Relaxed structures from a DFT study of Mg on Hf's site in a stack of monoclinic HfO2(001) between Ti3AlC(001) electrodes

They can include metastable forms and reference structures, such as a clean host or a free molecule. Learned potentials proposed many of the starting structures, and made any amorphous part.

A periodic cell (Al24C16Hf59MgO120Ti56, net moment 1.2 μB), relaxed in r2SCAN:
276
Lattice="11.465 0 0 0.1213 11.555 0 -0.1703 -0.0264 27.0617" pbc="T T T"
Al 5.202 0.004 0.021
Ti 5.564 3.085 0.008
Ti 2.521 6.039 0.043
Al 8.32 8.809 0.008
Al 11.063 11.553 0.055
Al 8.226 3.061 0.239
Al 5.367 5.76 0.206
Al 2.469 8.779 0.186
Ti 1.004 1.539 1.836
Ti 6.803 10.176 1.827
Ti 3.827 1.541 1.863
Ti 1.044 4.378 1.885
Ti 9.647 7.276 1.923
C 2.39 0.081 1.989
C 8.134 0.067 2.021
Ti 6.673 1.479 2.019
Ti 3.853 4.368 2.029
Ti 6.829 7.326 1.983
C 5.355 8.726 1.991
C 11.098 8.73 2.008
Ti 3.969 10.206 2.019
Ti 9.649 10.158 1.981
Ti 9.598 1.5 2.062
C 5.301 2.959 2.093
C 11.038 2.954 2.054
Ti 9.669 4.443 2.132
C 2.466 5.841 2.11
C 8.208 5.844 2.072
Ti 0.996 7.234 2.053
Ti 3.928 7.27 2.141
Ti 1.06 10.194 2.074
Ti 6.754 4.414 2.236
Al 5.247 0.061 4.113
Al 11.005 0.078 4.087
Ti 2.446 0.185 4.107
Al 2.424 2.937 4.14
Ti 11.16 2.986 4.148
Ti 10.996 8.634 4.102
Al 2.486 8.728 4.118
Al 8.209 8.719 4.098
Ti 5.452 8.813 4.098
Ti 8.149 11.531 4.095
Ti 5.178 2.851 4.173
Al 8.17 2.932 4.152
Ti 2.383 5.707 4.183
Al 5.325 5.841 4.167
Al 11.066 5.825 4.163
Ti 8.262 5.94 4.2
Ti 9.581 1.478 6.103
Ti 3.91 7.268 6.131
Ti 9.597 10.099 6.119
Ti 1.043 10.178 6.076
C 8.12 0.046 6.177
C 2.38 0.058 6.234
C 5.298 2.924 6.245
C 11.018 2.939 6.248
Ti 6.744 4.374 6.167
C 5.343 8.725 6.177
C 11.07 8.713 6.191
Ti 3.999 10.251 6.218
Ti 6.631 1.406 6.28
Ti 1.017 1.539 6.34
Ti 3.837 4.352 6.297
Ti 9.657 4.431 6.257
C 2.456 5.829 6.291
Ti 0.958 7.201 6.261
Ti 6.81 7.318 6.288
C 8.172 5.831 6.352
Ti 9.608 7.28 6.418
Ti 6.794 10.149 6.356
Ti 3.811 1.514 6.471
Ti 1.034 4.357 6.487
Al 2.482 8.758 7.909
Al 8.2 2.845 8.031
Al 11.004 11.528 7.979
Al 5.306 5.81 8.15
Ti 8.214 0.114 8.285
Ti 5.395 3.126 8.3
Al 11.023 5.802 8.271
Ti 5.267 8.559 8.264
Ti 11.154 8.866 8.3
Al 5.211 0.032 8.372
Ti 11.032 2.662 8.395
Al 2.502 3.017 8.382
Ti 2.554 6.192 8.411
Al 8.296 8.89 8.371
Ti 2.291 11.342 8.395
Ti 8.102 5.396 8.501
O 3.33 3.286 10.026
O 8.038 1.016 10.103
O 10.624 5.846 10.051
O 5.769 8.308 10.119
O 0.313 2.396 10.197
O 1.855 10.896 10.152
O 11.263 8.758 10.271
O 5.183 11.499 10.289
O 2.528 6.751 10.373
O 7.663 4.911 10.502
Hf 1.829 8.85 10.83
Hf 6.483 6.514 10.902
Hf 4.107 1.673 10.993
Hf 11.087 4.073 11.004
Hf 7.814 2.912 11.085
Hf 8.908 11.054 11.085
Hf 3.251 5.085 11.28
Mg 0.858 0.655 11.365
O 5.841 2.566 11.438
Hf 10.268 7.379 11.365
Hf 5.512 9.814 11.401
O 8.227 7.316 11.6
O 10.466 0.145 11.73
O 3.607 9.347 11.74
O 1.327 4.68 11.783
O 9.661 3.149 12.131
O 5.171 5.462 12.107
O 7.455 10.093 12.231
O 2.833 0.822 12.286
O 0.669 7.654 12.367
O 8.16 0.982 12.619
O 3.632 3.258 12.587
O 10.487 5.614 12.628
O 5.947 7.911 12.644
O 1.345 10.137 12.614
O 7.432 3.905 13.022
O 9.808 8.717 12.966
O 0.533 1.776 13.067
O 2.946 6.141 13.13
O 5.194 10.889 13.155
Hf 10.076 1.253 13.483
Hf 5.471 3.608 13.484
Hf 7.825 8.235 13.498
Hf 3.151 10.511 13.518
Hf 0.929 5.889 13.569
Hf 6.86 0.003 13.93
Hf 2.266 2.277 13.909
Hf 9.139 4.577 13.883
Hf 4.616 6.935 13.934
Hf 0.092 9.199 13.925
O 5.883 1.782 14.241
O 8.275 6.419 14.275
O 3.676 8.7 14.34
O 1.396 4.085 14.371
O 10.644 11.032 14.351
O 10.056 2.921 14.841
O 5.522 5.221 14.835
O 3.153 0.582 14.911
O 7.864 9.843 14.874
O 0.98 7.508 14.957
O 8.531 0.834 15.189
O 3.987 3.167 15.185
O 10.877 5.463 15.199
O 6.331 7.783 15.209
O 1.741 10.075 15.221
O 8.104 4.285 15.705
O 10.424 8.859 15.726
O 1.218 1.954 15.773
O 3.623 6.611 15.812
O 5.958 11.248 15.789
Hf 4.832 1.463 16.119
Hf 0.292 3.77 16.133
Hf 7.197 6.092 16.131
Hf 9.54 10.697 16.126
Hf 2.639 8.389 16.175
Hf 8.591 2.472 16.513
Hf 1.688 0.154 16.57
Hf 4.02 4.767 16.553
Hf 10.938 7.082 16.569
Hf 6.373 9.412 16.558
O 6.575 2.192 16.892
O 2.021 4.5 16.933
O 4.372 9.131 16.935
O 8.926 6.738 16.972
O 11.273 11.358 16.959
O 3.585 0.425 17.53
O 10.465 2.732 17.476
O 5.919 5.06 17.509
O 8.265 9.67 17.529
O 1.364 7.35 17.558
O 8.87 0.584 17.781
O 4.302 2.878 17.781
O 11.22 5.203 17.82
O 6.66 7.516 17.816
O 2.107 9.809 17.858
O 8.207 3.527 18.344
O 1.311 1.134 18.416
O 10.557 8.128 18.391
O 5.997 10.382 18.424
O 3.666 5.719 18.456
Hf 10.761 0.851 18.746
Hf 6.206 3.176 18.725
Hf 1.652 5.47 18.779
Hf 8.548 7.801 18.784
Hf 3.997 10.096 18.791
Hf 3.053 1.841 19.177
Hf 9.924 4.199 19.159
Hf 5.396 6.495 19.194
Hf 0.822 8.778 19.212
Hf 7.736 11.11 19.176
O 6.681 1.368 19.541
O 2.044 3.601 19.519
O 4.393 8.258 19.559
O 11.392 10.605 19.624
O 9.091 6.046 19.685
O 3.934 0.162 20.148
O 10.806 2.518 20.05
O 6.313 4.795 20.164
O 1.712 7.1 20.157
O 8.619 9.427 20.166
O 9.292 0.425 20.375
O 4.73 2.756 20.351
O 7.061 7.372 20.423
O 0.175 5.045 20.46
O 2.499 9.658 20.55
O 8.818 3.857 20.953
O 11.184 8.428 21.03
O 6.68 10.819 21.015
O 1.992 1.494 21.082
O 4.405 6.192 21.074
Hf 5.564 1.025 21.334
Hf 1.03 3.314 21.34
Hf 7.946 5.664 21.438
Hf 3.43 7.954 21.442
Hf 10.314 10.292 21.401
Hf 9.258 2.058 21.721
Hf 4.882 4.335 21.792
Hf 0.259 6.651 21.829
Hf 7.135 9.009 21.831
Hf 2.491 11.24 21.916
O 2.832 3.956 22.115
O 7.304 1.648 22.237
O 5.121 8.751 22.214
O 0.535 10.906 22.377
O 11.145 2.305 22.533
O 9.754 5.96 22.517
O 2.129 6.866 22.686
O 4.264 0.038 22.782
O 6.7 4.648 22.838
O 9.092 9.223 22.777
O 9.576 0.23 22.948
O 5.05 2.46 22.9
O 7.443 7.2 22.973
O 0.575 4.725 23.13
O 2.866 9.338 23.297
O 8.868 3.149 23.588
O 11.338 7.758 23.634
O 4.447 5.309 23.674
O 6.806 10.072 23.688
O 1.95 0.706 23.869
Hf 2.51 4.866 23.93
Hf -0.054 0.831 23.962
Hf 6.982 2.54 24.095
Hf 9.318 7.362 24.062
Hf 4.82 9.794 24.103
Hf 3.781 1.575 24.319
Hf 10.358 4.255 24.266
Hf 6.136 6.192 24.422
Hf 8.674 10.664 24.387
Hf 1.635 8.136 24.493
O 5.31 7.983 24.878
O 7.631 0.806 24.964
O 2.647 3.19 25.025
O 11.143 2.56 25.078
O 8.132 6.016 25.054
O 2.221 6.375 25.184
O 5.356 2.34 25.315
O 10.607 11.195 25.303
O 9.056 8.842 25.437
O 4.276 11.434 25.41
Al 2.351 2.996 26.948
Al 10.824 5.77 26.946
Ti 5.099 8.461 26.912
Ti 2.462 11.404 26.947
Ti 7.844 0.345 26.991
Ti 10.812 2.979 26.97
Ti 7.913 5.649 26.985
Ti 10.96 8.681 26.972

A periodic cell (Al24C16Hf59MgO120Ti56, net moment 1 μB), relaxed in r2SCAN:
276
Lattice="11.465 0 0 0.1213 11.555 0 -0.1703 -0.0264 27.0617" pbc="T T T"
Al 5.299 0.023 0.002
Ti 2.633 6.065 0.037
Al 8.409 8.827 0.018
Al 11.038 0.023 0.05
Al 8.32 3.082 0.231
Al 5.48 5.784 0.21
Al 2.579 8.802 0.174
Ti 1.108 1.567 1.819
Ti 3.937 1.568 1.845
Ti 6.911 10.208 1.825
Ti 1.154 4.412 1.875
Ti 9.759 7.31 1.928
C 2.499 0.111 1.966
C 8.244 0.095 2.022
Ti 6.786 1.507 2.01
C 11.147 2.987 2.033
Ti 3.964 4.399 2.018
Ti 1.113 7.27 2.05
Ti 6.943 7.355 1.978
C 5.468 8.755 1.987
C 11.209 8.763 2.015
Ti 4.078 10.232 2.009
Ti 9.758 10.187 1.974
Ti 9.708 1.53 2.057
C 5.414 2.988 2.063
Ti 9.779 4.476 2.136
C 2.578 5.872 2.103
C 8.32 5.876 2.063
Ti 4.043 7.296 2.129
Ti 1.174 10.22 2.075
Ti 6.871 4.441 2.226
Ti 8.163 -0.004 4.098
Al 5.376 0.083 4.1
Al 11.129 0.109 4.076
Ti 2.576 0.212 4.078
Ti 5.3 2.881 4.129
Al 2.55 2.976 4.118
Al 8.298 2.956 4.135
Ti 11.291 3.025 4.122
Ti 11.127 8.683 4.111
Al 2.615 8.753 4.111
Ti 5.575 8.834 4.095
Al 8.338 8.756 4.111
Ti 2.508 5.752 4.177
Al 5.446 5.878 4.161
Al 11.198 5.874 4.157
Ti 8.387 5.983 4.197
Ti 9.736 1.502 6.084
Ti 6.906 4.4 6.133
Ti 1.19 10.211 6.052
C 2.526 0.095 6.181
C 8.265 0.082 6.189
Ti 6.77 1.437 6.24
C 5.435 2.969 6.175
C 11.16 2.978 6.206
Ti 9.813 4.485 6.204
Ti 4.028 7.317 6.154
C 5.483 8.754 6.175
C 11.212 8.758 6.211
Ti 9.756 10.156 6.157
Ti 4.123 10.257 6.21
Ti 1.16 1.583 6.289
Ti 3.964 4.377 6.285
C 2.586 5.869 6.279
Ti 1.112 7.265 6.29
Ti 6.946 7.34 6.294
Ti 3.965 1.545 6.421
C 8.321 5.87 6.364
Ti 9.743 7.34 6.416
Ti 6.946 10.172 6.367
Ti 1.166 4.401 6.466
Al 11.104 0.021 8.046
Al 8.38 2.904 7.957
Al 2.605 8.863 8.035
Al 5.437 5.812 8.099
Ti 5.632 3.076 8.245
Al 5.334 0.015 8.323
Ti 8.325 0.179 8.305
Ti 11.11 2.718 8.313
Al 11.142 5.852 8.254
Ti 5.428 8.555 8.267
Ti 11.34 8.94 8.345
Ti 2.501 11.529 8.281
Al 2.616 3.006 8.393
Ti 2.685 6.171 8.389
Al 8.444 8.932 8.402
Ti 8.279 5.454 8.524
O 10.389 5.808 9.964
O 5.699 2.888 10.116
O 5.8 8.279 10.136
O 8.001 0.906 10.162
O 0.107 2.508 10.167
O 3.002 3.266 10.169
O 5.129 11.469 10.2
O 11.289 8.601 10.261
O 2.501 6.65 10.396
O 7.61 4.848 10.477
Hf 6.401 6.417 10.915
Hf 1.795 8.52 10.947
Hf 4.162 1.707 10.973
Hf 10.837 4.1 11.036
Mg 0.791 0.843 11.208
Hf 7.463 2.744 11.155
Hf 8.917 10.961 11.17
Hf 10.122 7.354 11.348
Hf 3.098 4.959 11.374
Hf 5.435 9.81 11.36
O 8.111 7.26 11.63
O 10.485 0.129 11.731
O 3.52 9.334 11.657
O 1.114 4.684 11.812
O 5.035 5.426 12.091
O 2.766 0.772 12.246
O 5.821 1.814 12.219
O 9.486 3.113 12.156
O 7.341 10.061 12.184
O 0.507 7.541 12.392
O 1.286 9.989 12.525
O 3.595 3.225 12.636
O 10.304 5.6 12.623
O 8.203 0.855 12.676
O 5.838 7.87 12.653
O 9.698 8.818 12.834
O 0.478 1.825 12.994
O 7.252 3.895 12.981
O 2.805 6.1 13.169
O 5.092 10.801 13.169
Hf 10.055 1.242 13.495
Hf 7.695 8.244 13.488
Hf 3.055 10.493 13.471
Hf 5.376 3.472 13.631
Hf 0.782 5.824 13.608
Hf 6.699 0.087 13.893
Hf 2.187 2.215 13.909
Hf 8.976 4.529 13.861
Hf 4.512 6.884 13.925
Hf 11.455 9.18 13.897
O 8.173 6.407 14.28
O 3.56 8.652 14.303
O 1.335 4.041 14.393
O 10.613 11.017 14.36
O 6.004 1.864 14.627
O 9.964 2.924 14.832
O 7.744 9.879 14.824
O 3.072 0.543 14.913
O 5.41 5.192 14.871
O 0.871 7.493 14.955
O 8.487 0.815 15.222
O 3.889 3.098 15.246
O 10.786 5.427 15.199
O 6.241 7.767 15.209
O 1.639 10.051 15.184
O 1.08 1.888 15.731
O 7.949 4.231 15.68
O 10.268 8.803 15.651
O 3.525 6.585 15.821
O 5.827 11.214 15.778
Hf 0.202 3.729 16.13
Hf 7.105 6.075 16.132
Hf 9.445 10.677 16.107
Hf 4.765 1.432 16.234
Hf 2.554 8.366 16.151
Hf 8.484 2.44 16.528
Hf 6.282 9.408 16.533
Hf 1.595 0.113 16.562
Hf 3.934 4.75 16.577
Hf 10.846 7.067 16.555
O 4.284 9.105 16.933
O 1.937 4.447 16.951
O 8.844 6.69 16.983
O 11.19 11.296 16.973
O 6.517 2.075 17.071
O 10.367 2.702 17.465
O 5.836 5.032 17.532
O 1.275 7.326 17.546
O 8.172 9.646 17.505
O 3.478 0.385 17.567
O 8.801 0.553 17.8
O 4.231 2.857 17.834
O 11.141 5.18 17.817
O 6.581 7.493 17.818
O 2.026 9.784 17.846
O 8.132 3.552 18.348
O 1.226 1.145 18.394
O 10.476 8.142 18.356
O 5.915 10.394 18.411
O 3.584 5.713 18.459
Hf 10.686 0.831 18.742
Hf 6.14 3.16 18.782
Hf 1.571 5.451 18.777
Hf 8.469 7.79 18.774
Hf 3.921 10.078 18.791
Hf 2.965 1.817 19.201
Hf 9.85 4.189 19.156
Hf 5.326 6.476 19.198
Hf 0.747 8.76 19.198
Hf 7.66 11.096 19.177
O 1.985 3.592 19.539
O 6.66 1.37 19.62
O 4.339 8.246 19.565
O 11.354 10.599 19.635
O 9.043 6.05 19.699
O 10.737 2.512 20.042
O 1.647 7.092 20.149
O 3.876 0.147 20.166
O 6.258 4.799 20.197
O 8.554 9.421 20.151
O 9.243 0.405 20.382
O 4.672 2.744 20.384
O 6.999 7.363 20.426
O 0.117 5.034 20.464
O 2.443 9.647 20.552
O 8.756 3.849 20.959
O 11.113 8.413 21.012
O 6.604 10.794 21.012
O 1.929 1.48 21.088
O 4.334 6.176 21.075
Hf 5.515 1.012 21.355
Hf 0.974 3.311 21.352
Hf 7.904 5.662 21.439
Hf 3.38 7.946 21.442
Hf 10.28 10.292 21.4
Hf 9.217 2.045 21.716
Hf 4.834 4.333 21.812
Hf 0.214 6.646 21.819
Hf 7.081 9 21.823
Hf 2.45 11.228 21.926
O 2.781 3.946 22.134
O 5.072 8.729 22.227
O 7.269 1.61 22.265
O 0.498 10.892 22.399
O 11.107 2.268 22.509
O 9.72 5.959 22.521
O 2.08 6.854 22.683
O 4.218 0.028 22.801
O 9.04 9.223 22.759
O 9.546 0.223 22.948
O 5.018 2.457 22.914
O 6.668 4.632 22.854
O 7.409 7.195 22.982
O 0.512 4.723 23.152
O 2.827 9.332 23.306
O 8.845 3.142 23.582
O 11.305 7.776 23.611
O 4.418 5.317 23.688
O 6.761 10.086 23.68
O 1.922 0.718 23.884
Hf 2.46 4.874 23.931
Hf -0.085 0.85 23.972
Hf 9.296 7.401 24.032
Hf 6.963 2.539 24.085
Hf 4.787 9.773 24.116
Hf 3.761 1.576 24.331
Hf 10.266 4.318 24.301
Hf 6.141 6.156 24.43
Hf 8.627 10.674 24.368
Hf 1.6 8.136 24.497
O 5.347 7.972 24.882
O 7.623 0.815 24.98
O 11.119 2.617 25.049
O 2.656 3.208 25.033
O 8.22 5.93 24.991
O 2.257 6.401 25.185
O 5.355 2.338 25.321
O 10.547 11.248 25.325
O 9.029 8.86 25.409
O 4.287 11.441 25.425
Al 2.432 3.025 26.945
Ti 5.204 8.479 26.905
Ti 2.557 11.42 26.925
Ti 7.951 0.364 26.987
Ti 10.894 3.018 26.956
Ti 8.035 5.664 26.965
Al 10.93 5.815 26.961
Ti 11.066 8.712 26.982
Ti 5.485 3.089 27.05
